Relaxed structures: Y2MnSe4

One point defect at a time was put into Y2MnSe4: Se vacancy; Se interstitial; Cu interstitial. The perfect cell has 28 atoms. Its lattice was held, and the atoms relaxed.

Y2MnSe4 (Fd-3m), spin-polarized, relaxed in r2SCAN:
{"group": "Fd-3m", "origin": 2, "cell": {"a": 11.581}, "sites": [["Mn", "8b", 0.125, 0.125, 0.625], ["Se", "32e", 0.0032, 0.0032, 0.2468], ["Y", "16c", 0, 0, 0]]}

Y2MnSe4 (Fd-3m), spin-polarized, relaxed in r2SCAN+rVV10:
{"group": "Fd-3m", "origin": 2, "cell": {"a": 11.53}, "sites": [["Mn", "8b", 0.125, 0.125, 0.625], ["Se", "32e", 0.003, 0.003, 0.247], ["Y", "16c", 0, 0, 0]]}

A neutral Se vacancy in Y2MnSe4 (Fd-3m), 28-atom cell, spin-polarized, relaxed in r2SCAN:
27
Lattice="0 -5.7906 -5.7906 0 -5.7906 5.7906 -11.5813 0 0" pbc="T T T"
Mn -10.4 -4.641 -4.641
Se -7.228 -4.445 -4.445
Y -4.308 -4.425 -4.425
Se -10.11 -7.242 -4.294
Se -1.441 -4.311 -4.311
Mn -8.78 -2.997 -2.997
Se -4.373 -4.392 -1.56
Y -4.494 -1.557 -1.557
Se -10.11 -10.085 -1.452
Se -7.264 -7.32 -1.529
Y -10.116 -7.243 -1.452
Y -1.544 -4.415 -1.493
Se -7.271 -1.476 -1.476
Se -1.457 -7.231 -1.441
Se -10.283 -4.364 -1.425
Mn -5.849 -5.83 -0.04
Se -4.364 -1.486 1.292
Se -4.373 -7.351 1.398
Y -1.544 -7.284 1.375
Se -10.283 -7.215 1.427
Se -7.352 -4.362 1.429
Se -1.479 -4.41 1.38
Y -7.262 -1.506 1.393
Y -10.206 -4.305 1.485
Mn -2.941 -2.923 2.868
Se -4.364 -4.499 4.304
Y -7.262 -4.398 4.285

A neutral Se vacancy in Y2MnSe4 (Fd-3m), 28-atom cell, spin-polarized, relaxed in PBEsol:
27
Lattice="0 -5.7087 -5.7087 0 -5.7087 5.7087 -11.4174 0 0" pbc="T T T"
Mn -10.184 -4.534 -4.534
Y -4.233 -4.354 -4.354
Se -10.001 -7.122 -4.262
Se -7.171 -4.343 -4.343
Se -1.382 -4.289 -4.289
Mn -8.621 -2.902 -2.902
Se -7.144 -7.186 -1.477
Se -1.443 -7.182 -1.473
Y -1.51 -4.412 -1.497
Se -4.314 -4.337 -1.522
Y -4.476 -1.527 -1.527
Se -10.001 -9.97 -1.414
Y -9.96 -7.151 -1.442
Se -10.118 -4.287 -1.447
Se -7.203 -1.442 -1.442
Mn -5.753 -5.727 -0.018
Y -1.51 -7.206 1.297
Se -1.473 -4.366 1.343
Se -4.303 -1.476 1.283
Se -10.118 -7.155 1.421
Se -4.314 -7.23 1.372
Se -7.241 -4.301 1.408
Y -7.176 -1.467 1.401
Y -10.057 -4.239 1.469
Mn -2.919 -2.912 2.797
Se -4.303 -4.426 4.233
Y -7.176 -4.308 4.242

A neutral Se vacancy in Y2MnSe4 (Fd-3m), 28-atom cell, spin-polarized, relaxed in r2SCAN+rVV10:
27
Lattice="0 -5.7651 -5.7651 0 -5.7651 5.7651 -11.5302 0 0" pbc="T T T"
Mn -10.331 -4.599 -4.599
Se -7.211 -4.418 -4.418
Y -4.288 -4.405 -4.405
Se -10.083 -7.211 -4.295
Se -1.432 -4.311 -4.311
Mn -8.718 -2.961 -2.961
Se -4.355 -4.374 -1.551
Se -7.237 -7.283 -1.518
Y -10.081 -7.221 -1.456
Y -1.531 -4.39 -1.493
Se -7.232 -1.467 -1.467
Y -4.46 -1.545 -1.545
Se -10.083 -10.06 -1.446
Se -1.456 -7.199 -1.434
Se -10.228 -4.346 -1.434
Mn -5.822 -5.803 -0.038
Se -4.349 -1.483 1.294
Se -4.355 -7.316 1.391
Y -1.531 -7.258 1.375
Se -10.228 -7.199 1.419
Se -1.478 -4.393 1.372
Se -7.319 -4.346 1.419
Y -7.238 -1.498 1.39
Y -10.163 -4.289 1.476
Mn -2.927 -2.909 2.856
Se -4.349 -4.471 4.282
Y -7.238 -4.375 4.267

A neutral Se interstitial in Y2MnSe4 (Fd-3m), 28-atom cell, spin-polarized, relaxed in r2SCAN:
29
Lattice="0 -5.7906 -5.7906 0 -5.7906 5.7906 -11.5813 0 0" pbc="T T T"
Mn -0.015 -5.764 -5.759
Se -4.43 -7.184 -4.356
Se -7.241 -4.429 -4.39
Se -1.547 -4.323 -4.29
Se -10.202 -7.21 -4.156
Y -7.25 -7.219 -4.051
Mn -2.95 -8.713 -2.866
Mn -8.806 -2.996 -2.935
Se -10.234 -10.034 -1.499
Se -4.354 -4.285 -1.452
Se -1.388 -1.54 -1.471
Se -4.448 -10.162 -1.372
Se -1.468 -7.248 -1.376
Se -10.264 -4.438 -1.393
Y -1.509 -4.421 -1.439
Y -4.161 -1.416 -1.379
Se -7.328 -7.398 -1.283
Y -10.171 -7.254 -1.336
Se -8.429 -1.387 -0.846
Mn -5.851 -5.764 0.054
Se -1.477 -4.389 1.42
Y -4.407 -10.088 1.469
Y -1.429 -7.258 1.469
Se -4.24 -7.23 1.461
Se -10.2 -7.142 1.477
Y -10.212 -4.272 1.451
Se -7.351 -4.209 1.453
Se -6.716 -7.184 3.24
Y -7.355 -4.573 4.321

A neutral Se interstitial in Y2MnSe4 (Fd-3m), 28-atom cell, spin-polarized, relaxed in PBEsol:
29
Lattice="0 -5.7087 -5.7087 0 -5.7087 5.7087 -11.4174 0 0" pbc="T T T"
Mn -0.009 -5.686 -5.685
Se -4.346 -7.087 -4.269
Se -7.16 -4.345 -4.328
Se -1.519 -4.283 -4.25
Se -10.063 -7.076 -4.101
Y -7.139 -7.112 -3.986
Mn -8.656 -2.937 -2.868
Se -10.112 -9.906 -1.483
Se -4.383 -10.003 -1.368
Se -1.454 -7.176 -1.362
Se -10.113 -4.364 -1.402
Y -1.495 -4.376 -1.423
Se -4.317 -4.237 -1.416
Se -1.348 -1.522 -1.433
Y -4.102 -1.397 -1.35
Y -10.016 -7.155 -1.301
Se -7.21 -7.297 -1.239
Se -8.36 -1.369 -0.833
Mn -5.773 -5.689 0.055
Y -4.352 -9.938 1.449
Se -4.187 -7.102 1.431
Se -1.471 -4.32 1.409
Y -10.068 -4.197 1.413
Se -7.232 -4.154 1.407
Y -1.394 -7.163 1.459
Se -10.026 -7.037 1.486
Mn -2.907 -2.888 2.883
Se -6.624 -7.086 3.147
Y -7.254 -4.516 4.255

A neutral Se interstitial in Y2MnSe4 (Fd-3m), 28-atom cell, spin-polarized, relaxed in r2SCAN+rVV10:
29
Lattice="0 -5.7651 -5.7651 0 -5.7651 5.7651 -11.5302 0 0" pbc="T T T"
Mn -0.012 -5.739 -5.733
Se -7.213 -4.405 -4.375
Se -4.406 -7.151 -4.333
Se -1.539 -4.309 -4.275
Se -10.159 -7.168 -4.132
Y -7.217 -7.184 -4.033
Mn -2.937 -8.673 -2.854
Mn -8.767 -2.991 -2.922
Se -10.195 -9.992 -1.493
Se -1.375 -1.536 -1.458
Se -4.43 -10.113 -1.372
Se -1.461 -7.224 -1.368
Se -10.22 -4.418 -1.392
Y -1.507 -4.408 -1.433
Se -4.343 -4.268 -1.445
Y -4.143 -1.408 -1.372
Se -7.29 -7.369 -1.27
Y -10.122 -7.224 -1.321
Se -8.404 -1.384 -0.844
Mn -5.825 -5.739 0.053
Se -1.474 -4.367 1.416
Y -10.167 -4.245 1.441
Se -7.316 -4.19 1.437
Y -4.389 -10.038 1.46
Se -4.218 -7.19 1.451
Y -1.416 -7.227 1.468
Se -10.145 -7.106 1.482
Se -6.689 -7.157 3.215
Y -7.325 -4.556 4.297

A neutral Cu interstitial in Y2MnSe4 (Fd-3m), 28-atom cell, spin-polarized, relaxed in r2SCAN:
29
Lattice="0 -5.7906 -5.7906 0 -5.7906 5.7906 -11.5813 0 0" pbc="T T T"
Se -4.361 -7.134 -4.408
Y -7.16 -7.084 -4.24
Mn -2.932 -8.636 -2.904
Y -7.28 -10.051 -1.484
Y -10.165 -7.221 -1.485
Se -1.427 -7.148 -1.467
Se -10.198 -4.333 -1.456
Y -1.517 -4.291 -1.472
Se -4.357 -4.248 -1.528
Se -10.134 -10.07 -1.443
Se -7.312 -7.201 -1.443
Cu -8.725 -2.843 -0.302
Mn -0.061 -11.569 -0.009
Mn -5.803 -5.703 -0.008
Se -7.21 -10.076 1.359
Y -4.347 -10.059 1.396
Se -10.236 -7.197 1.359
Y -1.517 -7.214 1.394
Se -1.503 -4.348 1.382
Se -7.368 -4.203 1.398
Se -10.078 -1.489 1.397
Se -1.504 -10.062 1.46
Se -4.36 -7.211 1.46
Y -10.285 -4.399 1.551
Mn -8.722 -8.636 2.767
Y -4.347 -7.19 4.319
Se -1.507 -7.233 4.261
Se -7.247 -7.148 4.334
Se -4.438 -4.333 4.325

A neutral Cu interstitial in Y2MnSe4 (Fd-3m), 28-atom cell, spin-polarized, relaxed in PBEsol:
29
Lattice="0 -5.7087 -5.7087 0 -5.7087 5.7087 -11.4174 0 0" pbc="T T T"
Se -4.28 -7.035 -4.332
Y -7.056 -6.966 -4.178
Mn -2.891 -8.514 -2.869
Y -7.172 -9.9 -1.468
Y -10.026 -7.128 -1.468
Se -1.422 -7.065 -1.461
Se -10.058 -4.275 -1.457
Se -4.317 -4.194 -1.498
Se -9.997 -9.949 -1.404
Se -7.202 -7.079 -1.404
Y -1.504 -4.238 -1.449
Cu -8.599 -2.806 -0.291
Mn -5.724 -5.616 -0.005
Se -7.12 -9.901 1.348
Se -10.079 -7.126 1.348
Y -4.287 -9.906 1.373
Se -1.472 -9.939 1.428
Se -4.31 -7.089 1.428
Y -1.495 -7.121 1.373
Se -1.501 -4.284 1.376
Se -7.254 -4.143 1.359
Se -9.945 -1.468 1.359
Y -10.143 -4.353 1.53
Mn -8.599 -8.514 2.761
Se -1.464 -7.125 4.211
Se -4.36 -4.254 4.247
Y -4.277 -7.081 4.26
Se -7.141 -7.043 4.252
Mn -0.057 -5.703 5.703

A neutral Cu interstitial in Y2MnSe4 (Fd-3m), 28-atom cell, spin-polarized, relaxed in r2SCAN+rVV10:
29
Lattice="0 -5.7651 -5.7651 0 -5.7651 5.7651 -11.5302 0 0" pbc="T T T"
Se -4.337 -7.105 -4.386
Y -7.127 -7.05 -4.22
Mn -2.919 -8.598 -2.891
Y -7.247 -10.005 -1.479
Y -10.121 -7.191 -1.479
Se -1.423 -7.121 -1.464
Se -10.155 -4.316 -1.456
Y -1.511 -4.274 -1.465
Se -4.344 -4.232 -1.52
Se -10.091 -10.032 -1.431
Se -7.278 -7.164 -1.431
Cu -8.686 -2.831 -0.302
Mn -0.06 -11.52 -0.006
Mn -5.778 -5.675 -0.006
Se -7.18 -10.026 1.355
Y -4.328 -10.013 1.388
Se -10.189 -7.17 1.355
Y -1.511 -7.183 1.388
Se -1.501 -4.326 1.378
Se -7.334 -4.185 1.39
Se -10.035 -1.481 1.389
Se -1.495 -10.021 1.45
Se -4.344 -7.175 1.45
Y -10.241 -4.382 1.545
Mn -8.684 -8.598 2.758
Se -1.494 -7.199 4.244
Y -4.327 -7.157 4.3
Se -7.213 -7.115 4.31
Se -4.415 -4.31 4.302
